Relaxed structures from a DFT study of Al(C2H5)3 adsorbed on Al/Sc-terminated Al3Sc(111) precovered with 10.3 Sc per nm²

They can include metastable forms and reference structures, such as a clean host or a free molecule. Learned potentials proposed many of the starting structures, and made any amorphous part.

A slab (Al49C6H15Sc28), relaxed in rev-vdW-DF2 with the first 32 atoms held:
98
Lattice="11.5808 0 0 -5.7904 10.0292 0 0 0 27.5" pbc="T T F"
Sc 0 0 6
Al 2.895 0 6
Sc 5.79 0 6
Al 8.686 0 6
Al -1.448 2.507 6
Al 1.448 2.507 6
Al 4.343 2.507 6
Al 7.238 2.507 6
Sc -2.895 5.015 6
Al 0 5.015 6
Sc 2.895 5.015 6
Al 5.79 5.015 6
Al -4.343 7.522 6
Al -1.448 7.522 6
Al 1.448 7.522 6
Al 4.343 7.522 6
Al 1.448 0.836 8.364
Al 4.343 0.836 8.364
Al 7.238 0.836 8.364
Al 10.133 0.836 8.364
Sc 0 3.343 8.364
Al 2.895 3.343 8.364
Sc 5.79 3.343 8.364
Al 8.686 3.343 8.364
Al -1.448 5.85 8.364
Al 1.448 5.85 8.364
Al 4.343 5.85 8.364
Al 7.238 5.85 8.364
Sc -2.895 8.358 8.364
Al 0 8.358 8.364
Sc 2.895 8.358 8.364
Al 5.79 8.358 8.364
Sc 2.887 1.676 10.712
Sc 8.679 1.674 10.736
Al 1.432 4.177 10.739
Al 4.345 4.175 10.739
Sc -0.002 6.69 10.711
Al 2.892 6.7 10.739
Sc 5.785 6.685 10.712
Al 5.775 1.65 10.762
Al 0.001 1.651 10.761
Al -1.471 4.204 10.757
Al 7.248 4.199 10.763
Al -2.899 6.684 10.8
Al -4.355 9.199 10.794
Al -1.448 9.198 10.8
Al 1.417 9.202 10.757
Al 4.365 9.201 10.761
Al -1.352 2.577 12.988
Al 7.123 2.569 12.988
Al 2.889 9.91 12.989
Al 1.414 2.546 13.067
Al 4.346 2.541 13.077
Al 0.005 4.996 13.077
Sc 2.884 5.021 13.071
Al 5.761 4.977 13.072
Al -4.316 7.545 13.098
Al -1.486 7.546 13.098
Al 1.481 7.532 13.072
Al 4.308 7.524 13.072
Al -2.907 9.994 13.098
Sc 5.791 0.014 13.376
Sc 11.561 0.013 13.382
Sc 8.67 5.005 13.377
Sc 8.678 1.675 15.09
Sc 2.854 1.675 15.41
Sc -0.041 3.341 15.421
Sc 5.809 3.312 15.425
Sc 0.011 6.714 15.416
Sc 5.799 6.662 15.409
Sc -2.898 8.361 15.438
Sc 2.909 8.391 15.421
Sc 2.89 5.016 16.038
Sc 6.42 0.307 16.684
Sc 10.973 0.396 16.699
Sc 8.649 4.309 16.69
Al 8.669 1.675 17.836
H 5.078 1.299 18.254
H -1.426 4.966 18.283
H 4.992 8.776 18.273
H -0.198 1.355 18.708
H 7.591 4.189 18.689
H 1.246 9.508 18.697
C 7.111 0.583 18.896
C 10.389 0.869 18.904
C 8.504 3.568 18.898
C 5.728 1.19 19.166
C -1.86 4.456 19.187
C 4.761 9.399 19.181
H 5.82 2.22 19.539
H -1.022 3.857 19.57
H 3.822 8.967 19.555
H 7.699 0.603 19.829
H 10.072 1.372 19.834
H 8.213 3.047 19.826
H 5.121 0.608 19.877
H -2.067 5.272 19.898
H 5.568 9.165 19.894

A slab (Al49C6H15Sc28), relaxed in rev-vdW-DF2 with the first 32 atoms held:
98
Lattice="11.5808 0 0 -5.7904 10.0292 0 0 0 27.5" pbc="T T F"
Sc 0 0 6
Al 2.895 0 6
Sc 5.79 0 6
Al 8.686 0 6
Al -1.448 2.507 6
Al 1.448 2.507 6
Al 4.343 2.507 6
Al 7.238 2.507 6
Sc -2.895 5.015 6
Al 0 5.015 6
Sc 2.895 5.015 6
Al 5.79 5.015 6
Al -4.343 7.522 6
Al -1.448 7.522 6
Al 1.448 7.522 6
Al 4.343 7.522 6
Al 1.448 0.836 8.364
Al 4.343 0.836 8.364
Al 7.238 0.836 8.364
Al 10.133 0.836 8.364
Sc 0 3.343 8.364
Al 2.895 3.343 8.364
Sc 5.79 3.343 8.364
Al 8.686 3.343 8.364
Al -1.448 5.85 8.364
Al 1.448 5.85 8.364
Al 4.343 5.85 8.364
Al 7.238 5.85 8.364
Sc -2.895 8.358 8.364
Al 0 8.358 8.364
Sc 2.895 8.358 8.364
Al 5.79 8.358 8.364
Sc 2.892 1.673 10.713
Al 5.784 1.684 10.739
Sc 8.677 1.675 10.713
Sc -0.002 6.69 10.713
Sc 5.785 6.688 10.739
Al -1.463 9.191 10.74
Al 1.451 9.195 10.738
Al -0.005 1.665 10.804
Al -1.46 4.184 10.791
Al 1.444 4.179 10.79
Al 4.312 4.184 10.751
Al 7.257 4.187 10.76
Al -2.893 6.666 10.76
Al 2.884 6.671 10.755
Al -4.367 9.217 10.762
Al 4.357 9.219 10.766
Al 5.775 4.891 12.99
Al -4.242 7.589 12.993
Al 4.232 7.587 12.989
Sc 5.779 0.006 13.071
Al -1.42 2.534 13.102
Al 1.407 2.525 13.102
Al 4.362 2.511 13.082
Al 7.188 2.515 13.072
Al -0.01 4.979 13.091
Al -1.468 7.552 13.069
Al 1.464 7.565 13.068
Al -2.889 10.003 13.08
Al 2.867 10.003 13.079
Sc 2.89 5.032 13.301
Sc 8.664 5.025 13.36
Sc 5.774 10.017 13.418
Sc 5.784 6.68 15.087
Sc 2.881 1.661 15.435
Sc 8.669 1.694 15.408
Sc 0.003 3.363 15.439
Sc 5.775 3.374 15.432
Sc 0.019 6.689 15.407
Sc -2.905 8.336 15.42
Sc 2.925 8.341 15.427
Sc 5.791 0.013 16.042
Sc 3.408 5.32 16.561
Sc 8.058 5.353 16.664
Sc 5.832 9.2 16.754
Al 5.707 6.525 17.85
H 4.22 9.812 18.238
H -2.258 6.367 18.254
H 3.829 4.527 18.544
H 3.01 6.144 18.536
H 7.466 4.409 18.634
C 3.974 5.617 18.8
H -4.824 9.016 18.817
C 7.333 5.501 18.865
C 5.826 8.401 18.947
C -2.901 6.177 19.158
C 4.598 9.293 19.164
H 3.733 8.694 19.484
H -3.053 7.181 19.578
H 6.751 5.462 19.799
H -2.259 5.6 19.842
H 10.549 0.073 19.893
H 6.045 7.861 19.884
C 4.07 5.667 20.331
H 4.911 5.061 20.698
H 4.215 6.694 20.698
H 3.159 5.275 20.813

A slab (Al49C6H15Sc28), relaxed in rev-vdW-DF2 with the first 32 atoms held:
98
Lattice="11.5808 0 0 -5.7904 10.0292 0 0 0 27.5" pbc="T T F"
Sc 0 0 6
Al 2.895 0 6
Sc 5.79 0 6
Al 8.686 0 6
Al -1.448 2.507 6
Al 1.448 2.507 6
Al 4.343 2.507 6
Al 7.238 2.507 6
Sc -2.895 5.015 6
Al 0 5.015 6
Sc 2.895 5.015 6
Al 5.79 5.015 6
Al -4.343 7.522 6
Al -1.448 7.522 6
Al 1.448 7.522 6
Al 4.343 7.522 6
Al 1.448 0.836 8.364
Al 4.343 0.836 8.364
Al 7.238 0.836 8.364
Al 10.133 0.836 8.364
Sc 0 3.343 8.364
Al 2.895 3.343 8.364
Sc 5.79 3.343 8.364
Al 8.686 3.343 8.364
Al -1.448 5.85 8.364
Al 1.448 5.85 8.364
Al 4.343 5.85 8.364
Al 7.238 5.85 8.364
Sc -2.895 8.358 8.364
Al 0 8.358 8.364
Sc 2.895 8.358 8.364
Al 5.79 8.358 8.364
Sc 2.892 1.671 10.711
Al 5.784 1.686 10.739
Sc 8.679 1.674 10.711
Sc -0.004 6.691 10.713
Sc 5.785 6.692 10.736
Al -1.461 9.19 10.741
Al 1.449 9.191 10.738
Al -0.003 1.671 10.794
Al -1.459 4.188 10.795
Al 1.449 4.185 10.803
Al 4.309 4.187 10.76
Al 7.257 4.189 10.761
Al -2.892 6.663 10.764
Al 2.881 6.665 10.766
Al -4.364 9.216 10.755
Al 4.352 9.213 10.758
Al 5.778 4.902 12.989
Al -4.241 7.591 12.991
Al 4.231 7.586 12.989
Sc 5.78 0.006 13.073
Al -1.418 2.535 13.088
Al 1.41 2.529 13.095
Al 4.367 2.514 13.077
Al 7.188 2.516 13.059
Al -0.008 4.982 13.104
Al -1.471 7.551 13.079
Al 1.459 7.559 13.079
Al -2.887 10.001 13.076
Al 2.866 9.997 13.063
Sc 5.775 10.023 13.345
Sc 2.897 5.029 13.408
Sc 8.66 5.02 13.393
Sc 5.79 6.698 15.094
Sc 2.887 1.667 15.418
Sc 8.67 1.683 15.383
Sc -0.003 3.333 15.433
Sc 5.794 3.386 15.417
Sc 0.003 6.687 15.425
Sc -2.92 8.345 15.43
Sc 2.926 8.354 15.422
Sc -0.011 10.021 16.042
Sc 5.817 9.394 16.63
Sc 3.56 5.423 16.741
Sc 8.061 5.389 16.712
Al 5.847 6.793 17.842
H 10.061 0.03 18.179
H 3.806 3.816 18.348
H 7.77 3.795 18.422
H -2.29 4.75 18.551
H -4.734 9.348 18.645
H 3.119 6.413 18.72
C 4.13 5.966 18.925
C 5.942 8.714 18.855
C 8.274 4.615 18.998
C 7.455 5.917 19.034
C 4.702 9.581 19.102
C 4.02 4.469 19.24
H -3.477 6.753 19.347
H 3.871 8.973 19.488
H 4.976 4.079 19.618
H 10.671 0.39 19.795
H 6.702 5.795 19.832
H 4.433 6.505 19.839
H 6.23 8.226 19.801
H 3.226 4.223 19.963
H 8.479 4.186 19.99
